Relaxed surfaces of Tl3IBr2 (P4/mmm)

Miller indices refer to the conventional cell with roughly a = 4.0 Å, c = 12.1 Å. A slab's termination, or an adsorbate's site, needn't be the most stable one. Unless it was free, the lattice is the bulk crystal's, which may come from another functional.

A (112) slab (10 Br, 5 I and 15 Tl atoms), relaxed in r2SCAN+rVV10:
30
Lattice="5.7035 0 0 0 13.3304 0 0 0 26.5597" pbc="T T F"
Br 0 2.454 7.546
Tl 0 8.983 7.491
I 2.852 10.8 7.814
Tl 2.852 3.855 8.203
Tl 0 13.001 8.874
Br 0 6.08 8.996
Br 2.852 1.209 9.939
Tl 2.852 7.61 9.924
Tl 0 3.015 10.742
I 0 9.687 10.675
Tl 2.852 11.636 11.44
Br 2.852 4.763 11.558
Br 0 0.014 12.353
Tl 0 6.415 12.396
Tl 2.852 1.785 13.28
I 2.852 8.45 13.28
Br 0 3.555 14.207
Tl 0 10.485 14.164
Br 2.852 12.137 15.002
Tl 2.852 5.263 15.12
Tl 0 0.554 15.818
I 0 7.213 15.885
Br 2.852 2.361 16.621
Tl 2.852 9.289 16.636
Br 0 10.82 17.564
Tl 0 3.899 17.686
Tl 2.852 13.044 18.357
I 2.852 6.1 18.745
Br 0 1.115 19.014
Tl 0 7.917 19.069

A (103) slab (10 Br, 5 I and 15 Tl atoms), relaxed in r2SCAN+rVV10:
30
Lattice="4.033 0 0 0 17.075 0 0 0 26.0005" pbc="T T F"
I 2.016 10.031 7.181
Tl 0 6.841 7.273
Br 2.016 4.158 7.355
Tl 0 1.239 7.513
Tl 0 12.905 7.481
Br 2.016 15.678 7.455
Tl 0 4.088 10.039
Tl 0 10.025 10.047
I 2.016 7.084 10.06
Br 2.016 1.305 10.155
Br 2.016 12.821 10.17
Tl 0 15.563 10.22
Tl 0 1.223 12.952
I 2.016 4.215 13
Tl 0 7.208 13.048
Br 2.016 9.965 12.989
Tl 0 12.753 13
Br 2.016 15.541 13.011
Br 2.016 7.126 15.845
Tl 0 9.942 15.781
Br 2.016 12.685 15.83
I 2.016 1.347 15.941
Tl 0 4.343 15.962
Tl 0 15.481 15.954
Tl 0 7.192 18.487
Br 2.016 9.827 18.545
Tl 0 12.601 18.52
Br 2.016 4.272 18.645
Tl 0 1.589 18.728
I 2.016 15.474 18.82

A (110) slab (10 Br, 5 I and 15 Tl atoms), relaxed in r2SCAN+rVV10:
30
Lattice="5.7035 0 0 0 12.0487 0 0 0 25.807" pbc="T T F"
I 2.852 0 6.932
Tl 0 2.141 7.238
Tl 0 9.908 7.238
Br 2.852 4.088 7.366
Tl 0 6.024 7.444
Br 2.852 7.96 7.366
I 0 0 9.931
Tl 2.852 2.139 9.974
Tl 2.852 9.91 9.974
Br 0 4.064 10.068
Tl 2.852 6.024 10.083
Br 0 7.985 10.068
I 2.852 0 12.904
Tl 0 2.145 12.904
Br 2.852 4.047 12.904
Tl 0 6.024 12.904
Br 2.852 8.001 12.904
Tl 0 9.904 12.904
Br 0 4.064 15.739
Tl 2.852 6.024 15.724
Br 0 7.985 15.739
Tl 2.852 2.139 15.833
Tl 2.852 9.91 15.833
I 0 0 15.876
Br 2.852 4.088 18.441
Tl 0 6.024 18.363
Br 2.852 7.96 18.441
Tl 0 2.141 18.569
Tl 0 9.908 18.569
I 2.852 0 18.875

A (110) slab (14 Br, 7 I and 21 Tl atoms), relaxed in r2SCAN+rVV10 with the first 18 atoms held:
42
Lattice="5.7035 0 0 0 12.0487 0 0 0 31.5105" pbc="T T F"
I 2.852 0 12.904
Tl 0 2.161 12.904
Br 2.852 4.087 12.904
Tl 0 6.024 12.904
Br 2.852 7.962 12.904
Tl 0 9.887 12.904
I 0 0 15.755
Tl 2.852 2.161 15.755
Br 0 4.087 15.755
Tl 2.852 6.024 15.755
Br 0 7.962 15.755
Tl 2.852 9.887 15.755
I 2.852 0 18.607
Tl 0 2.161 18.607
Br 2.852 4.087 18.607
Tl 0 6.024 18.607
Br 2.852 7.962 18.607
Tl 0 9.887 18.607
I 2.852 0 6.931
Tl 0 2.139 7.234
Tl 0 9.909 7.234
Br 2.852 4.086 7.359
Tl 0 6.024 7.437
Br 2.852 7.963 7.359
I 0 0 9.925
Tl 2.852 2.141 9.968
Tl 2.852 9.908 9.968
Br 0 4.066 10.057
Tl 2.852 6.024 10.074
Br 0 7.983 10.057
Tl 2.852 6.024 21.437
Tl 2.852 2.141 21.543
Br 0 4.066 21.454
Br 0 7.983 21.454
Tl 2.852 9.908 21.543
I 0 0 21.585
Tl 0 6.024 24.074
Br 2.852 4.086 24.151
Br 2.852 7.963 24.151
Tl 0 2.139 24.277
Tl 0 9.909 24.277
I 2.852 0 24.58
